Relaxed point defects in In4Te3 (Pnnm)

Each is one defect in a periodic cell, named by the atoms that it adds and removes. Nearby atoms may have rearranged, and its site needn't be the most stable one. Unless it was free, the lattice is the bulk crystal's, which may come from another functional.

One interstitial C atom (CIn48Te36, charge +4), loosely relaxed in r2SCAN+rVV10:
85
Lattice="-12.8379 0 0 0 0 -13.3631 0 -15.7131 0" pbc="T T T"
Te -4.676 -12.275 -13.357
C -10.69 -9.831 -13.361
In -10.741 -4.401 -13.36
Te -8.083 -3.516 -13.355
In -0.204 -2.792 -13.356
Te -4.614 -1.527 -13.352
In -1.888 -0.583 -13.36
In -12.305 -8.131 -13.346
Te -10.977 -11.077 -11.54
In -8.372 -12.335 -11.222
Te -1.746 -9.427 -11.177
Te -11.008 -6.361 -11.185
In -6.713 -5.004 -11.152
Te -1.689 -4.347 -11.192
In -4.391 -3.416 -11.15
In -5.048 -14.672 -11.113
Te -1.885 -14.519 -11.122
In -6.003 -10.867 -11.06
In -4.522 -8.51 -11.072
In -8.29 -7.325 -11.077
Te -10.922 -1.224 -11.134
In -7.754 -1.117 -11.101
In -10.967 -15.124 -8.957
In -1.849 -0.664 -8.981
Te -8.286 -14.134 -8.938
Te -4.634 -12.234 -8.864
In -2.003 -11.174 -8.895
Te -8.297 -9.151 -8.921
In -11.461 -8.992 -8.918
In -1.342 -6.758 -8.908
Te -4.502 -6.663 -8.923
Te -8.139 -3.601 -8.912
Te -4.577 -1.563 -8.902
In -10.791 -4.564 -8.833
In -0.199 -2.904 -8.771
In -12.772 -13.027 -8.565
In -5.226 -14.679 -6.665
Te -1.907 -14.581 -6.675
In -8.445 -12.283 -6.685
Te -11.128 -11.37 -6.674
In -6.073 -10.766 -6.666
Te -1.773 -9.315 -6.681
In -4.543 -8.437 -6.676
In -8.227 -7.374 -6.686
Te -11.007 -6.489 -6.685
In -6.707 -5.04 -6.69
Te -1.725 -4.396 -6.687
In -4.394 -3.441 -6.685
Te -10.975 -1.223 -6.701
In -7.829 -1.22 -6.676
In -12.766 -13.035 -4.792
In -0.191 -2.906 -4.593
Te -4.637 -12.227 -4.485
In -2.001 -11.181 -4.469
Te -8.307 -9.146 -4.453
In -1.336 -6.757 -4.453
In -10.79 -4.581 -4.525
Te -8.144 -3.613 -4.46
Te -4.589 -1.564 -4.46
In -10.969 -15.142 -4.429
Te -8.293 -14.132 -4.435
In -11.48 -8.98 -4.448
Te -4.501 -6.66 -4.431
In -1.858 -0.674 -4.374
In -6.009 -10.868 -2.269
In -4.534 -8.512 -2.293
In -8.292 -7.321 -2.292
Te -10.926 -1.242 -2.256
In -7.758 -1.131 -2.274
In -5.073 -14.67 -2.238
Te -1.906 -14.528 -2.231
In -8.38 -12.326 -2.152
Te -1.748 -9.419 -2.202
Te -11.006 -6.354 -2.167
In -6.717 -4.999 -2.215
Te -1.695 -4.342 -2.184
In -4.4 -3.405 -2.209
Te -10.978 -11.059 -1.819
In -10.927 -15.181 -0.017
Te -8.193 -14.271 -0.013
In -12.627 -12.972 -0.012
In -2.048 -11.321 -0.007
Te -8.588 -9.12 -0.004
Te -4.583 -6.753 -0.002
In -1.75 -6.329 -0.018

One interstitial C atom (CIn48Te36), loosely relaxed in r2SCAN+rVV10:
85
Lattice="-12.8379 0 0 0 0 -13.3631 0 -15.7131 0" pbc="T T T"
In -12.544 -12.81 -13.36
In -0.284 -2.917 -13.354
In -11.054 -15.174 -13.326
Te -8.278 -14.349 -13.31
In -2.064 -11.279 -13.315
In -1.176 -6.712 -13.287
Te -8.181 -3.472 -13.345
Te -7.912 -9.217 -13.245
Te -4.275 -6.394 -13.043
In -5.088 -14.53 -11.212
Te -11.018 -11.413 -11.165
In -6.083 -10.744 -11.18
In -8.075 -7.18 -11.198
Te -10.893 -6.368 -11.16
Te -1.922 -14.497 -11.14
In -8.343 -12.431 -11.084
Te -1.739 -9.41 -11.111
In -6.692 -4.788 -11.09
Te -1.724 -4.255 -11.082
In -4.378 -3.225 -11.096
Te -10.979 -1.269 -11.131
In -7.793 -1.11 -11.074
In -4.476 -8.442 -11.026
In -11.476 -8.973 -8.966
Te -8.292 -9.039 -9.046
In -10.861 -4.456 -8.952
In -11.016 -15.188 -8.905
Te -8.248 -14.31 -8.885
In -12.479 -12.813 -8.93
Te -4.638 -12.227 -8.895
In -1.982 -11.267 -8.871
In -1.375 -6.719 -8.876
Te -8.195 -3.488 -8.866
In -0.336 -2.861 -8.855
Te -4.616 -1.394 -8.852
In -1.856 -0.517 -8.873
Te -4.51 -6.638 -8.82
In -8.325 -7.227 -6.868
In -6.194 -10.738 -6.796
In -5.062 -14.559 -6.696
In -8.454 -12.412 -6.687
Te -11.117 -11.409 -6.692
Te -1.837 -9.354 -6.672
Te -11.078 -6.336 -6.728
Te -1.781 -4.329 -6.653
In -4.437 -3.324 -6.677
Te -10.973 -1.248 -6.672
In -7.771 -1.1 -6.655
Te -1.886 -14.469 -6.617
In -4.595 -8.463 -6.625
In -6.742 -4.938 -6.644
Te -8.494 -9.112 -4.776
In -11.079 -15.154 -4.473
Te -8.312 -14.33 -4.498
In -12.605 -12.806 -4.474
In -11.618 -8.913 -4.508
Te -8.228 -3.465 -4.493
Te -4.764 -12.054 -4.444
In -2.061 -11.157 -4.398
Te -4.604 -6.726 -4.354
In -1.463 -6.749 -4.387
In -10.85 -4.571 -4.426
In -0.322 -2.949 -4.397
Te -4.61 -1.465 -4.446
In -1.85 -0.606 -4.445
In -7.872 -7.311 -2.722
In -6.467 -10.947 -2.391
In -5.076 -14.574 -2.266
In -6.817 -4.801 -2.253
Te -1.915 -14.511 -2.229
In -8.634 -12.613 -2.195
Te -11.167 -11.376 -2.23
Te -10.756 -6.492 -2.228
Te -1.782 -4.358 -2.197
In -4.435 -3.336 -2.222
Te -10.965 -1.202 -2.23
In -7.779 -1.097 -2.233
Te -2.042 -9.335 -2.125
In -4.662 -8.143 -1.801
C -6.719 -8.866 -1.63
Te -4.765 -12.125 -0.1
In -11.312 -8.936 -0.051
In -10.812 -4.548 -0.064
Te -4.592 -1.438 -0.003
In -1.835 -0.584 -0.002

One interstitial C atom (CIn48Te36, charge +1, atomic moments summing to 0.6 μB), loosely relaxed in r2SCAN+rVV10:
85
Lattice="-12.8379 0 0 0 0 -13.3631 0 -15.7131 0" pbc="T T T"
In -0.283 -2.921 -13.359
Te -4.6 -1.426 -13.361
In -11.058 -15.178 -13.325
Te -8.282 -14.353 -13.317
In -2.064 -11.28 -13.313
In -1.189 -6.716 -13.29
Te -8.194 -3.48 -13.35
Te -7.873 -9.188 -13.24
Te -4.304 -6.391 -13.055
In -5.078 -14.543 -11.202
Te -11.026 -11.404 -11.167
In -6.083 -10.763 -11.16
In -8.074 -7.146 -11.158
Te -10.892 -6.391 -11.159
Te -1.915 -14.503 -11.14
In -8.363 -12.439 -11.103
Te -1.751 -9.4 -11.118
In -6.685 -4.761 -11.094
Te -1.727 -4.267 -11.09
In -4.366 -3.216 -11.096
Te -10.973 -1.272 -11.129
In -7.789 -1.104 -11.083
In -4.481 -8.427 -11.037
In -11.462 -8.982 -8.967
Te -8.281 -9.049 -9.04
In -11.015 -15.189 -8.908
Te -8.251 -14.302 -8.894
In -12.485 -12.814 -8.927
Te -4.658 -12.19 -8.914
In -1.984 -11.258 -8.874
In -1.385 -6.722 -8.875
In -10.866 -4.477 -8.944
Te -8.204 -3.49 -8.868
In -0.335 -2.875 -8.851
In -1.855 -0.529 -8.878
Te -4.527 -6.636 -8.825
Te -4.615 -1.399 -8.848
In -6.217 -10.72 -6.787
In -8.319 -7.234 -6.847
In -5.075 -14.567 -6.691
In -8.462 -12.415 -6.689
Te -11.118 -11.397 -6.689
Te -1.838 -9.351 -6.67
Te -11.077 -6.363 -6.722
Te -1.789 -4.34 -6.654
In -4.441 -3.328 -6.671
Te -10.971 -1.251 -6.677
In -7.779 -1.094 -6.672
Te -1.894 -14.471 -6.634
In -4.59 -8.461 -6.629
In -6.76 -4.926 -6.648
Te -8.463 -9.131 -4.744
In -11.077 -15.158 -4.476
Te -8.311 -14.329 -4.498
In -12.607 -12.812 -4.478
Te -4.775 -12.056 -4.453
In -11.61 -8.917 -4.499
Te -8.251 -3.465 -4.485
Te -4.614 -1.454 -4.451
In -1.856 -0.605 -4.453
In -2.067 -11.169 -4.405
Te -4.594 -6.705 -4.367
In -1.439 -6.747 -4.39
In -10.867 -4.591 -4.423
In -0.327 -2.951 -4.39
In -7.851 -7.292 -2.714
In -6.457 -10.967 -2.375
In -5.05 -14.573 -2.264
In -6.815 -4.763 -2.259
Te -1.9 -14.511 -2.233
In -8.64 -12.615 -2.2
Te -11.169 -11.372 -2.228
Te -10.73 -6.515 -2.222
Te -1.792 -4.358 -2.194
In -4.43 -3.316 -2.216
Te -10.963 -1.205 -2.233
In -7.782 -1.084 -2.227
Te -2.044 -9.345 -2.131
In -4.635 -8.11 -1.845
C -6.689 -8.873 -1.611
Te -4.763 -12.121 -0.09
In -10.819 -4.564 -0.06
In -12.548 -12.814 -0.001
In -11.295 -8.952 -0.043
In -1.837 -0.589 -0.001

One interstitial C atom (CIn48Te36, charge +3, atomic moments summing to 0.6 μB), loosely relaxed in r2SCAN+rVV10:
85
Lattice="-12.8379 0 0 0 0 -13.3631 0 -15.7131 0" pbc="T T T"
Te -4.675 -12.265 -13.36
C -10.597 -9.908 -13.355
In -12.243 -8.231 -13.357
Te -4.642 -6.75 -13.358
In -10.767 -4.427 -13.361
Te -8.106 -3.53 -13.359
In -0.232 -2.82 -13.35
In -1.886 -0.588 -13.361
Te -4.619 -1.521 -13.35
Te -10.938 -11.15 -11.502
In -8.363 -12.382 -11.198
Te -1.766 -9.402 -11.181
Te -11.021 -6.351 -11.162
Te -1.709 -4.323 -11.163
In -5.051 -14.66 -11.118
Te -1.883 -14.517 -11.127
In -6.02 -10.871 -11.065
In -4.554 -8.511 -11.082
In -8.303 -7.319 -11.086
In -6.721 -5.001 -11.144
In -4.403 -3.397 -11.134
Te -10.924 -1.222 -11.137
In -7.754 -1.127 -11.104
In -10.966 -15.126 -8.953
In -1.842 -0.637 -8.96
Te -8.27 -14.162 -8.916
Te -4.626 -12.23 -8.867
In -2.001 -11.155 -8.908
Te -8.295 -9.141 -8.918
In -11.455 -8.999 -8.94
In -1.344 -6.758 -8.922
Te -4.51 -6.668 -8.922
In -10.792 -4.538 -8.852
Te -8.136 -3.584 -8.903
Te -4.581 -1.538 -8.886
In -0.228 -2.905 -8.791
In -12.741 -12.99 -8.617
In -5.222 -14.677 -6.681
Te -1.909 -14.529 -6.681
In -8.441 -12.286 -6.684
Te -11.122 -11.364 -6.673
In -6.064 -10.775 -6.667
Te -1.774 -9.312 -6.679
In -4.545 -8.438 -6.674
In -8.237 -7.363 -6.684
Te -11.005 -6.462 -6.689
In -6.711 -5.031 -6.688
Te -1.736 -4.396 -6.69
In -4.4 -3.428 -6.681
Te -10.968 -1.217 -6.7
In -7.816 -1.205 -6.678
In -12.75 -13.014 -4.771
In -0.23 -2.914 -4.561
Te -8.28 -14.158 -4.454
Te -4.638 -12.232 -4.481
In -2.006 -11.173 -4.457
Te -8.307 -9.139 -4.455
In -10.801 -4.561 -4.512
Te -8.153 -3.592 -4.47
Te -4.605 -1.539 -4.466
In -10.97 -15.144 -4.433
In -11.479 -8.976 -4.431
Te -4.507 -6.663 -4.43
In -1.343 -6.747 -4.439
In -1.862 -0.65 -4.407
In -6.023 -10.861 -2.27
In -4.544 -8.508 -2.276
In -8.297 -7.321 -2.281
Te -10.932 -1.242 -2.258
In -7.761 -1.139 -2.266
In -5.069 -14.665 -2.233
Te -1.907 -14.529 -2.232
In -8.372 -12.363 -2.173
Te -1.759 -9.404 -2.194
Te -11.011 -6.353 -2.19
In -6.725 -4.996 -2.227
Te -1.71 -4.318 -2.203
In -4.408 -3.39 -2.22
Te -10.946 -11.118 -1.847
In -10.932 -15.178 -0.021
Te -8.188 -14.291 -0.015
In -12.606 -12.949 -0.008
In -2.04 -11.312 -0.004
Te -8.489 -9.139 0.001
In -1.735 -6.385 -0.008

One interstitial P atom (In48PTe36, charge -3), loosely relaxed in r2SCAN+rVV10:
85
Lattice="-12.8379 0 0 0 0 -13.3631 0 -15.7131 0" pbc="T T T"
In -11.026 -15.12 -13.359
Te -8.249 -14.313 -13.361
In -1.169 -6.823 -13.354
Te -4.876 -6.069 -13.351
In -12.551 -12.766 -13.342
In -2.026 -11.144 -13.347
In -11.478 -9.067 -13.325
P -2.994 -8.831 -13.347
In -4.503 -8.325 -11.358
In -6.758 -4.932 -11.25
In -5.082 -14.562 -11.18
Te -1.908 -14.507 -11.127
In -8.332 -12.399 -11.13
Te -11.016 -11.445 -11.111
In -6.081 -10.663 -11.13
In -8.275 -7.261 -11.099
Te -11.043 -6.391 -11.106
Te -1.874 -4.308 -11.139
In -4.534 -3.23 -11.102
Te -10.976 -1.227 -11.149
In -7.81 -1.175 -11.124
Te -1.375 -9.374 -10.738
Te -4.492 -6.69 -8.965
In -10.948 -15.186 -8.899
Te -8.187 -14.302 -8.901
In -12.474 -12.861 -8.85
Te -4.624 -12.173 -8.932
Te -8.221 -9.098 -8.921
In -11.49 -8.938 -8.917
In -1.355 -6.743 -8.947
In -10.909 -4.526 -8.865
Te -8.252 -3.558 -8.881
In -0.413 -2.97 -8.931
Te -4.641 -1.372 -8.85
In -1.847 -0.582 -8.896
In -1.947 -11.292 -8.808
In -5.061 -14.547 -6.683
Te -1.854 -14.503 -6.677
In -8.365 -12.387 -6.702
Te -11.022 -11.388 -6.678
In -6.058 -10.763 -6.718
Te -1.786 -9.36 -6.69
In -4.536 -8.423 -6.677
In -8.236 -7.318 -6.675
Te -11.01 -6.418 -6.673
In -6.759 -4.943 -6.69
Te -1.823 -4.302 -6.661
In -4.465 -3.307 -6.691
Te -10.963 -1.258 -6.68
In -7.817 -1.192 -6.662
In -1.97 -11.298 -4.583
In -10.949 -15.168 -4.47
Te -8.195 -14.261 -4.481
In -12.494 -12.861 -4.51
Te -4.656 -12.155 -4.465
Te -8.259 -9.114 -4.456
In -10.877 -4.518 -4.489
Te -8.215 -3.558 -4.459
Te -4.639 -1.4 -4.499
In -1.855 -0.587 -4.461
In -11.507 -8.978 -4.389
In -1.36 -6.794 -4.42
Te -4.499 -6.718 -4.368
In -0.374 -2.948 -4.403
Te -1.437 -9.43 -2.598
In -8.296 -7.28 -2.267
Te -11.054 -6.39 -2.255
In -4.507 -3.282 -2.271
In -5.09 -14.549 -2.216
Te -1.904 -14.493 -2.241
In -8.364 -12.393 -2.212
Te -11.044 -11.444 -2.228
In -6.105 -10.674 -2.23
Te -1.848 -4.327 -2.236
Te -10.974 -1.211 -2.225
In -7.792 -1.14 -2.244
In -6.743 -4.976 -2.128
In -4.499 -8.363 -1.984
Te -4.69 -12.291 -0.007
Te -8.315 -9.041 -0.001
In -10.955 -4.551 0
Te -8.304 -3.507 -0.014
In -0.438 -2.953 -0.001
Te -4.658 -1.397 -0.017
In -1.879 -0.56 -0.011

One interstitial P atom (In48PTe36, charge -1), loosely relaxed in r2SCAN+rVV10:
85
Lattice="-12.8379 0 0 0 0 -13.3631 0 -15.7131 0" pbc="T T T"
In -11.03 -15.171 -13.355
Te -4.734 -12.265 -13.356
In -1.869 -0.589 -13.35
In -2.083 -11.284 -13.346
P -5.535 -7.24 -13.317
In -0.891 -6.972 -13.332
Te -3.658 -5.657 -13.349
Te -8.147 -3.533 -13.345
In -0.293 -2.891 -13.334
Te -4.625 -1.469 -13.337
In -8.455 -12.431 -11.151
Te -11.113 -11.431 -11.158
Te -1.976 -9.321 -11.204
In -4.765 -8.512 -11.212
In -4.376 -3.49 -11.206
In -5.082 -14.659 -11.118
Te -1.916 -14.509 -11.112
In -8.348 -7.28 -11.113
Te -11.078 -6.31 -11.115
In -6.77 -4.983 -11.077
Te -10.963 -1.208 -11.103
In -7.784 -1.159 -11.099
In -6.13 -10.897 -11.015
Te -1.597 -4.158 -10.955
Te -4.577 -6.709 -8.952
In -10.996 -15.105 -8.898
Te -8.244 -14.248 -8.888
In -12.582 -12.805 -8.917
Te -4.643 -12.237 -8.852
In -2.024 -11.142 -8.906
Te -8.363 -9.111 -8.912
In -11.514 -9 -8.937
In -1.414 -6.725 -8.936
In -10.848 -4.475 -8.852
Te -8.165 -3.558 -8.866
Te -4.605 -1.507 -8.902
In -0.27 -2.814 -8.761
In -1.873 -0.541 -8.849
In -5.111 -14.746 -6.685
Te -1.943 -14.403 -6.671
In -8.443 -12.352 -6.678
Te -11.116 -11.378 -6.675
In -6.102 -10.791 -6.669
In -8.288 -7.319 -6.683
Te -11.047 -6.424 -6.683
In -6.696 -5.016 -6.674
Te -1.778 -4.369 -6.672
In -4.426 -3.346 -6.665
Te -10.928 -1.162 -6.674
In -7.76 -1.133 -6.67
Te -1.836 -9.319 -6.649
In -4.604 -8.43 -6.649
In -0.263 -2.813 -4.556
Te -8.264 -14.258 -4.478
In -12.585 -12.8 -4.473
Te -4.691 -12.268 -4.485
Te -8.376 -9.111 -4.461
In -11.541 -8.973 -4.452
In -10.86 -4.501 -4.501
Te -8.184 -3.564 -4.473
In -1.875 -0.545 -4.502
In -11.016 -15.11 -4.439
In -2.06 -11.183 -4.413
Te -4.594 -6.7 -4.351
Te -4.597 -1.52 -4.42
In -1.439 -6.704 -4.348
Te -1.614 -4.134 -2.373
In -6.133 -10.892 -2.316
In -8.349 -7.284 -2.261
In -6.779 -4.975 -2.27
In -7.774 -1.159 -2.257
In -5.072 -14.669 -2.205
Te -1.912 -14.517 -2.223
In -8.451 -12.439 -2.211
Te -11.106 -11.424 -2.22
Te -11.086 -6.326 -2.231
Te -10.955 -1.215 -2.246
Te -1.975 -9.331 -2.141
In -4.77 -8.504 -2.084
In -4.389 -3.474 -2.115
Te -8.271 -14.314 0.001
In -12.582 -12.849 -0.028
In -11.398 -9.135 -0.024
Te -8.366 -9.067 -0.004
In -10.806 -4.461 0.001

One interstitial P atom (In48PTe36, charge +1), loosely relaxed in r2SCAN+rVV10:
85
Lattice="-12.8379 0 0 0 0 -13.3631 0 -15.7131 0" pbc="T T T"
In -1.359 -6.761 -13.357
Te -4.518 -6.609 -13.357
In -11.044 -15.039 -13.315
Te -8.391 -13.926 -13.321
Te -8.134 -3.599 -13.32
In -0.227 -3.006 -13.337
P -6.189 -0.097 -13.298
In -4.848 -14.475 -11.337
Te -1.908 -14.581 -11.206
Te -10.974 -1.186 -11.179
Te -11.172 -11.291 -11.094
In -6.123 -10.651 -11.13
Te -1.823 -9.325 -11.097
In -4.553 -8.358 -11.105
In -8.29 -7.337 -11.118
Te -11.038 -6.417 -11.112
In -6.753 -5.023 -11.069
Te -1.706 -4.372 -11.101
In -7.788 -1.175 -11.068
In -8.487 -12.141 -11.029
In -4.399 -3.511 -10.978
Te -8.208 -14.228 -9.008
Te -4.719 -12.267 -9.009
Te -4.663 -1.416 -8.972
In -10.979 -15.12 -8.942
In -12.526 -12.796 -8.869
In -2.052 -11.278 -8.938
Te -8.296 -9.073 -8.863
In -1.317 -6.729 -8.862
Te -4.496 -6.598 -8.866
In -10.824 -4.518 -8.903
Te -8.177 -3.575 -8.867
In -0.271 -2.883 -8.897
In -1.883 -0.604 -8.895
In -11.46 -8.965 -8.824
Te -1.889 -14.512 -6.672
In -8.384 -12.451 -6.705
Te -11.051 -11.435 -6.678
In -6.136 -10.759 -6.703
Te -1.825 -9.385 -6.737
In -4.57 -8.453 -6.71
In -8.266 -7.245 -6.658
Te -1.792 -4.261 -6.687
In -4.463 -3.245 -6.675
Te -10.955 -1.18 -6.694
In -7.802 -1.096 -6.716
In -5.04 -14.573 -6.633
Te -11.018 -6.317 -6.642
In -6.72 -4.928 -6.629
In -12.551 -12.823 -4.464
Te -4.651 -12.121 -4.502
In -1.997 -11.18 -4.469
Te -8.337 -9.107 -4.498
In -11.527 -8.978 -4.513
In -1.394 -6.737 -4.538
Te -4.551 -6.635 -4.496
In -0.313 -2.897 -4.498
In -10.952 -15.115 -4.445
Te -8.186 -14.263 -4.408
In -10.797 -4.428 -4.442
Te -8.137 -3.452 -4.382
Te -4.629 -1.445 -4.379
In -1.853 -0.57 -4.423
In -4.378 -3.587 -2.428
In -8.437 -12.255 -2.304
Te -11.113 -11.332 -2.262
In -6.117 -10.683 -2.316
Te -1.807 -9.292 -2.25
In -8.284 -7.344 -2.261
Te -11.022 -6.384 -2.28
Te -1.678 -4.401 -2.28
In -5.06 -14.502 -2.249
Te -1.908 -14.497 -2.185
In -4.557 -8.378 -2.237
In -6.773 -5.011 -2.205
Te -10.859 -1.139 -2.158
In -7.826 -1.157 -2.042
In -1.679 -0.64 -0.075
In -12.57 -12.707 -0.043
Te -4.714 -12.07 -0.013
In -2.046 -11.118 -0.002
Te -8.333 -9.092 -0.01
In -11.497 -8.938 -0.023
In -10.777 -4.616 -0.004
Te -4.31 -1.885 -0.015

One interstitial P atom (In48PTe36, charge +3), loosely relaxed in r2SCAN+rVV10:
85
Lattice="-12.8379 0 0 0 0 -13.3631 0 -15.7131 0" pbc="T T T"
In -10.776 -4.62 -13.356
Te -8.431 -13.879 -13.314
Te -4.746 -12.062 -13.321
Te -8.095 -3.68 -13.347
Te -4.38 -1.864 -13.278
P -6.377 -0.052 -12.961
In -4.809 -14.348 -11.256
In -8.019 -1.43 -11.305
Te -1.92 -14.591 -11.21
Te -10.895 -1.119 -11.216
Te -11.207 -11.274 -11.078
In -6.19 -10.612 -11.083
Te -1.834 -9.333 -11.086
In -4.552 -8.371 -11.098
In -8.292 -7.349 -11.101
Te -11.005 -6.373 -11.072
In -6.645 -5.119 -11.122
Te -1.637 -4.446 -11.085
In -8.536 -12.132 -10.995
In -4.308 -3.591 -10.937
Te -8.236 -14.262 -9.019
Te -4.792 -12.314 -9.015
In -2.106 -11.326 -8.966
In -10.739 -4.365 -8.962
Te -8.054 -3.382 -9.039
Te -4.614 -1.441 -8.985
In -10.999 -15.107 -8.893
In -12.566 -12.803 -8.874
In -0.29 -2.909 -8.88
In -1.851 -0.6 -8.884
Te -8.304 -9.062 -8.831
In -11.467 -8.943 -8.807
In -1.322 -6.799 -8.814
Te -4.505 -6.663 -8.82
Te -1.903 -14.503 -6.682
In -8.45 -12.517 -6.708
Te -11.094 -11.458 -6.677
Te -1.864 -9.513 -6.702
In -4.57 -8.554 -6.698
In -8.268 -7.165 -6.703
Te -10.968 -6.191 -6.705
Te -1.751 -4.256 -6.678
In -4.395 -3.19 -6.679
Te -10.945 -1.205 -6.692
In -7.786 -1.058 -6.699
In -5.062 -14.642 -6.646
In -6.246 -10.792 -6.538
In -6.585 -4.933 -6.545
In -1.379 -6.753 -4.554
In -12.529 -12.828 -4.453
Te -8.313 -9.052 -4.541
In -11.507 -8.932 -4.548
Te -4.559 -6.668 -4.522
In -0.296 -2.879 -4.463
In -10.988 -15.154 -4.439
Te -8.225 -14.283 -4.409
Te -4.723 -12.307 -4.379
In -2.057 -11.319 -4.434
In -10.776 -4.399 -4.433
Te -8.111 -3.412 -4.401
Te -4.604 -1.422 -4.383
In -1.836 -0.555 -4.431
In -8.482 -12.235 -2.357
In -6.689 -5.038 -2.353
In -4.364 -3.493 -2.356
Te -11.14 -11.289 -2.276
In -6.163 -10.683 -2.292
Te -1.84 -9.342 -2.289
In -8.286 -7.321 -2.253
Te -11.013 -6.373 -2.287
Te -1.695 -4.407 -2.283
In -4.572 -8.4 -2.234
Te -10.879 -1.179 -2.162
Te -1.953 -14.532 -2.149
In -7.807 -1.104 -2.054
In -5.027 -14.578 -2.049
In -11.085 -15.006 -0.05
In -12.585 -12.663 -0.025
In -2.069 -11.104 -0.002
Te -8.328 -9.075 -0.013
In -11.486 -8.905 -0.009
In -1.365 -6.809 -0.01
Te -4.518 -6.632 0.001
In -0.251 -3.048 -0.02
In -1.727 -0.694 -0.048

One interstitial P atom (In48PTe36, atomic moments summing to 0.6 μB), loosely relaxed in r2SCAN+rVV10:
85
Lattice="-12.8379 0 0 0 0 -13.3631 0 -15.7131 0" pbc="T T T"
In -11.045 -15.079 -13.359
Te -8.383 -13.974 -13.352
In -1.349 -6.745 -13.354
Te -4.517 -6.601 -13.354
In -10.776 -4.598 -13.361
Te -8.133 -3.591 -13.323
In -0.203 -2.948 -13.332
P -6.14 -0.18 -13.344
In -5.002 -14.475 -11.257
Te -1.942 -14.53 -11.179
Te -10.942 -1.178 -11.178
In -8.453 -12.205 -11.053
Te -11.144 -11.334 -11.113
In -6.099 -10.682 -11.128
Te -1.812 -9.315 -11.11
In -4.556 -8.367 -11.113
In -8.285 -7.346 -11.114
Te -11.037 -6.421 -11.119
In -6.765 -5.018 -11.087
Te -1.688 -4.365 -11.103
In -7.74 -1.154 -11.107
In -4.391 -3.538 -10.964
Te -8.211 -14.224 -8.964
Te -4.648 -1.446 -8.955
In -10.974 -15.111 -8.939
In -12.547 -12.801 -8.892
Te -4.686 -12.145 -8.918
In -2.023 -11.198 -8.892
Te -8.304 -9.107 -8.879
In -11.47 -8.989 -8.857
In -1.322 -6.726 -8.873
Te -4.483 -6.605 -8.88
In -10.83 -4.525 -8.909
Te -8.183 -3.568 -8.88
In -0.271 -2.875 -8.885
In -1.878 -0.587 -8.922
In -5.046 -14.562 -6.661
Te -1.893 -14.518 -6.673
In -8.389 -12.394 -6.683
Te -11.072 -11.427 -6.678
In -6.108 -10.738 -6.707
Te -1.811 -9.322 -6.694
In -4.581 -8.409 -6.673
In -8.246 -7.276 -6.682
Te -11.015 -6.362 -6.673
In -6.731 -4.941 -6.655
Te -1.785 -4.268 -6.69
In -4.462 -3.272 -6.679
Te -10.963 -1.176 -6.693
In -7.809 -1.111 -6.705
In -12.565 -12.822 -4.473
Te -4.655 -12.115 -4.494
In -2.004 -11.164 -4.462
Te -8.355 -9.091 -4.484
In -11.521 -8.978 -4.501
In -1.366 -6.712 -4.504
Te -4.533 -6.575 -4.473
In -10.816 -4.483 -4.472
In -0.301 -2.894 -4.479
In -10.964 -15.115 -4.434
Te -8.203 -14.235 -4.416
Te -8.157 -3.531 -4.436
Te -4.637 -1.454 -4.393
In -1.867 -0.582 -4.428
In -4.387 -3.592 -2.437
In -8.439 -12.242 -2.292
Te -11.125 -11.342 -2.259
In -6.106 -10.682 -2.303
In -8.295 -7.339 -2.251
Te -11.036 -6.384 -2.261
Te -1.673 -4.37 -2.253
In -5.077 -14.51 -2.22
Te -1.934 -14.517 -2.184
Te -1.812 -9.284 -2.241
In -4.568 -8.359 -2.245
In -6.792 -5.002 -2.203
Te -10.906 -1.182 -2.192
In -7.767 -1.153 -2.152
In -12.574 -12.745 -0.03
Te -4.71 -12.063 -0.027
In -2.039 -11.128 -0.004
Te -8.333 -9.096 -0.007
In -11.497 -8.962 -0.018
Te -4.284 -1.916 -0.01
In -1.687 -0.6 -0.017
